Relaxed structures: I4/m Nb21S8(100) on Fm-3m BaSe(100)

2 cells of Nb21S8(100) on 5 of BaSe(100), with [001] along [001]; the film is strained by −1.6% and −1.7% in the plane and +1.8% along its normal. The learned potential PET-MAD placed the film on the substrate, for up to three pairs of terminations. DFT then relaxed up to 6 Å on each side of the interface, with the rest of the substrate held and the rest of the film rigid, and the same atoms of each slab alone.

The interface (30 Ba, 84 Nb, 32 S and 30 Se atoms), relaxed in r2SCAN+rVV10:
176
Lattice="4.6734 4.6734 0 -14.0203 9.3468 0 0 0 48" pbc="T T F"
Se 0.002 0.005 6.54
Se -4.672 4.679 6.54
Se 0.002 4.679 6.54
Se -9.345 9.352 6.54
Se -4.672 9.352 6.54
Ba -2.334 2.341 6.562
Ba 2.339 2.34 6.562
Ba -7.008 7.014 6.562
Ba -2.334 7.014 6.562
Ba -7.008 11.687 6.562
Ba 0.003 0.005 9.792
Se -2.335 2.343 9.798
Se 2.338 2.343 9.798
Ba -4.67 4.679 9.792
Ba 0.003 4.679 9.792
Se -7.009 7.017 9.798
Se -2.335 7.017 9.798
Ba -9.344 9.352 9.792
Ba -4.67 9.352 9.792
Se -7.008 11.69 9.798
Se 0 0 13.113
Ba -2.337 2.337 13.113
Ba 2.337 2.337 13.113
Se -4.673 4.673 13.113
Se 0 4.673 13.113
Ba -7.01 7.01 13.113
Ba -2.337 7.01 13.113
Se -9.347 9.347 13.113
Se -4.673 9.347 13.113
Ba -7.01 11.684 13.113
Ba 0 0 16.417
Se -2.337 2.337 16.417
Se 2.337 2.337 16.417
Ba -4.673 4.673 16.417
Ba 0 4.673 16.417
Se -7.01 7.01 16.417
Se -2.337 7.01 16.417
Ba -9.347 9.347 16.417
Ba -4.673 9.347 16.417
Se -7.01 11.684 16.417
Ba 2.322 2.353 19.63
Se -0.045 4.72 19.644
Se -9.326 14.001 19.633
Ba -2.325 2.327 19.684
Se -4.631 4.633 19.718
Ba -2.384 7.059 19.706
Ba -7.038 7.04 19.792
Se -4.659 9.334 19.771
Se -9.376 9.378 19.758
Ba -6.944 11.619 19.753
Se 2.177 2.5 22.73
Ba -9.231 13.908 22.799
Ba -0.098 4.775 22.887
Ba -4.876 4.881 22.959
Se -7.117 7.121 22.963
Ba -9.444 9.449 23.085
Se -2.348 7.028 23.619
Se -6.919 11.598 23.601
Se -2.218 2.222 23.686
Ba -4.685 9.363 23.661
Nb 1.651 3.029 25.475
S -12.206 9.844 25.558
S -9.838 12.21 25.556
Nb -0.723 0.729 25.684
Nb -3.362 5.904 25.943
Nb -1.225 8.042 25.943
Nb -1.124 3.437 25.989
Nb 1.243 5.802 25.989
Nb -10.526 7.972 26.107
Nb -7.966 10.531 26.104
S -8.751 6.394 26.626
S -6.39 8.755 26.626
S -3.53 3.535 26.745
S -1.083 5.763 26.81
Nb -6.221 6.224 26.991
Nb -3.893 8.57 27.127
Nb -10.473 10.479 27.258
Nb -8.192 12.869 27.346
Nb 0.774 1.589 27.82
Nb 3.092 3.906 27.82
S -4.034 6.341 28.179
S -1.666 8.709 28.18
Nb -1.944 1.954 28.329
Nb 0.409 4.274 28.334
Nb -8.364 8.368 28.323
Nb -6.043 10.72 28.329
Nb -2.362 4.702 28.789
Nb -0.024 7.04 28.789
Nb -7.982 5.662 29.177
Nb -5.659 7.985 29.177
Nb -11.225 8.902 29.572
Nb -8.901 11.227 29.572
Nb 2.294 2.384 30.042
Nb -0.047 0.052 30.073
Nb -5.236 5.238 30.088
Nb -2.889 7.563 30.081
S -9.591 7.263 30.281
S -7.257 9.597 30.28
Nb -0.404 2.753 30.599
Nb 1.933 5.09 30.599
Nb -3.149 3.169 31.176
Nb -0.812 5.506 31.176
S -7.241 4.905 31.54
S -4.905 7.242 31.54
Nb -7.403 7.409 31.503
Nb -5.066 9.746 31.503
S -10.184 10.18 31.511
S -7.847 12.517 31.511
Nb -12.502 10.171 32.354
Nb -10.165 12.508 32.354
Nb -3.339 5.663 32.49
Nb -1.002 8 32.49
Nb -10.217 7.885 32.579
Nb -7.881 10.222 32.579
S -1.418 3.783 32.839
S 0.919 6.12 32.839
Nb -1.218 1.23 33.033
Nb 1.119 3.567 33.033
Nb -7.789 5.463 33.909
Nb -5.452 7.8 33.909
S -5.255 5.243 34.099
S -2.918 7.579 34.099
Nb -10.481 10.501 34.365
Nb -8.144 12.838 34.365
Nb -3.335 3.354 34.453
Nb -0.999 5.69 34.453
Nb -8.195 8.204 34.582
Nb -5.859 10.541 34.582
Nb 0.735 1.616 35.446
S -1.762 1.787 35.405
Nb 3.071 3.953 35.446
S 0.575 4.123 35.405
S -10.514 8.201 35.419
S -8.177 10.538 35.419
Nb -3.525 5.857 35.76
Nb -1.188 8.194 35.76
Nb -6.261 6.243 36.357
Nb -3.924 8.58 36.357
S -11.095 11.113 36.671
S -8.758 13.449 36.671
Nb -1.423 3.777 36.887
Nb 0.914 6.114 36.887
Nb -8.972 6.633 36.851
Nb -6.635 8.97 36.851
Nb -9.455 9.463 37.372
Nb -7.118 11.8 37.372
Nb -0.999 1.009 37.777
Nb 1.338 3.346 37.777
Nb -4.294 4.294 38.161
Nb -1.957 6.631 38.161
Nb -7.07 4.729 38.626
Nb -4.733 7.066 38.626
S -2.646 2.666 38.727
S -0.309 5.003 38.727
Nb -12.253 9.935 38.677
Nb -9.916 12.272 38.677
Nb -7.428 7.428 39.123
Nb -5.091 9.765 39.123
Nb -10.118 7.786 39.673
Nb -7.781 10.123 39.673
Nb -0.459 2.815 39.904
Nb 1.877 5.152 39.904
S -0.271 0.287 40.232
S 2.065 2.624 40.232
S -3.197 5.539 40.191
S -0.86 7.876 40.191
Nb -10.224 10.234 40.625
Nb -7.888 12.571 40.625
Nb -3.174 3.18 40.933
Nb -0.837 5.517 40.933
Nb -5.586 5.589 40.867
Nb -3.249 7.926 40.867
Nb -8.297 5.968 41.409
Nb -5.961 8.305 41.409
S -8.486 8.489 41.488
S -6.149 10.825 41.488

The strained slab of I4/m Nb21S8(100) alone (84 Nb and 32 S atoms), relaxed in r2SCAN+rVV10:
116
Lattice="4.6734 4.6734 0 -14.0203 9.3468 0 0 0 30.24" pbc="T T F"
S -12.171 9.846 7.067
S -9.836 12.181 7.067
Nb -0.712 0.723 7.236
Nb 1.623 3.062 7.235
Nb -1.106 3.456 7.648
Nb -3.456 5.81 7.638
Nb 1.231 5.793 7.648
Nb -1.119 8.147 7.638
Nb -10.422 8.115 7.889
Nb -8.106 10.431 7.889
S -8.736 6.405 8.322
S -6.397 8.743 8.322
S -3.469 3.483 8.461
S -1.132 5.82 8.461
Nb -6.205 6.21 8.704
Nb -3.87 8.548 8.701
Nb -10.528 10.538 8.909
Nb -8.184 12.868 8.904
Nb 0.765 1.583 9.432
Nb 3.103 3.92 9.432
S -4.009 6.349 9.837
S -1.672 8.685 9.837
Nb -1.928 1.945 9.963
Nb 0.409 4.281 9.964
Nb -8.381 8.391 9.993
Nb -6.042 10.725 9.998
Nb -2.358 4.708 10.473
Nb -0.021 7.045 10.473
Nb -7.989 5.66 10.836
Nb -5.652 7.996 10.836
Nb -11.226 8.894 11.204
Nb -8.889 11.231 11.204
Nb -0.03 0.04 11.689
Nb 2.306 2.377 11.691
Nb -5.231 5.235 11.719
Nb -2.895 7.573 11.717
S -9.586 7.26 11.94
S -7.25 9.596 11.939
Nb -0.386 2.741 12.242
Nb 1.95 5.078 12.242
Nb -3.135 3.16 12.822
Nb -0.798 5.497 12.822
Nb -7.389 7.4 13.149
Nb -5.052 9.736 13.149
S -7.227 4.896 13.186
S -4.891 7.233 13.186
S -10.17 10.171 13.157
S -7.833 12.507 13.157
Nb -12.488 10.161 14
Nb -10.151 12.498 14
Nb -3.325 5.653 14.136
Nb -0.988 7.99 14.136
Nb -10.203 7.876 14.225
Nb -7.867 10.213 14.225
S -1.404 3.774 14.485
S 0.933 6.11 14.485
Nb -1.204 1.221 14.679
Nb 1.133 3.558 14.679
Nb -7.775 5.454 15.555
Nb -5.438 7.79 15.555
S -5.241 5.233 15.745
S -2.904 7.57 15.745
Nb -10.467 10.491 16.011
Nb -8.13 12.828 16.011
Nb -3.321 3.344 16.099
Nb -0.984 5.681 16.099
Nb -8.181 8.194 16.228
Nb -5.845 10.531 16.228
Nb 0.749 1.607 17.092
S -1.748 1.777 17.051
Nb 3.085 3.943 17.092
S 0.589 4.114 17.051
S -10.499 8.192 17.065
S -8.163 10.529 17.065
Nb -3.511 5.847 17.406
Nb -1.174 8.184 17.406
Nb -6.247 6.234 18.003
Nb -3.91 8.57 18.003
S -11.081 11.103 18.317
S -8.744 13.44 18.317
Nb -1.409 3.768 18.533
Nb 0.928 6.105 18.533
Nb -8.958 6.624 18.497
Nb -6.621 8.96 18.497
Nb -9.441 9.453 19.018
Nb -7.104 11.79 19.018
Nb -0.985 1 19.423
Nb 1.352 3.337 19.423
Nb -4.28 4.284 19.807
Nb -1.943 6.621 19.807
Nb -7.056 4.72 20.272
Nb -4.719 7.057 20.272
Nb -12.239 9.925 20.323
Nb -9.902 12.262 20.323
S -2.632 2.656 20.373
S -0.295 4.993 20.373
Nb -7.414 7.419 20.769
Nb -5.077 9.755 20.769
Nb -10.104 7.777 21.319
Nb -7.767 10.113 21.319
Nb -0.445 2.806 21.549
Nb 1.891 5.142 21.549
S -3.183 5.529 21.837
S -0.846 7.866 21.837
S -0.257 0.278 21.878
S 2.079 2.614 21.878
Nb -10.21 10.225 22.271
Nb -7.874 12.562 22.271
Nb -5.572 5.579 22.513
Nb -3.235 7.916 22.513
Nb -3.16 3.17 22.579
Nb -0.823 5.507 22.579
Nb -8.283 5.958 23.055
Nb -5.947 8.295 23.055
S -8.472 8.479 23.134
S -6.135 10.816 23.134
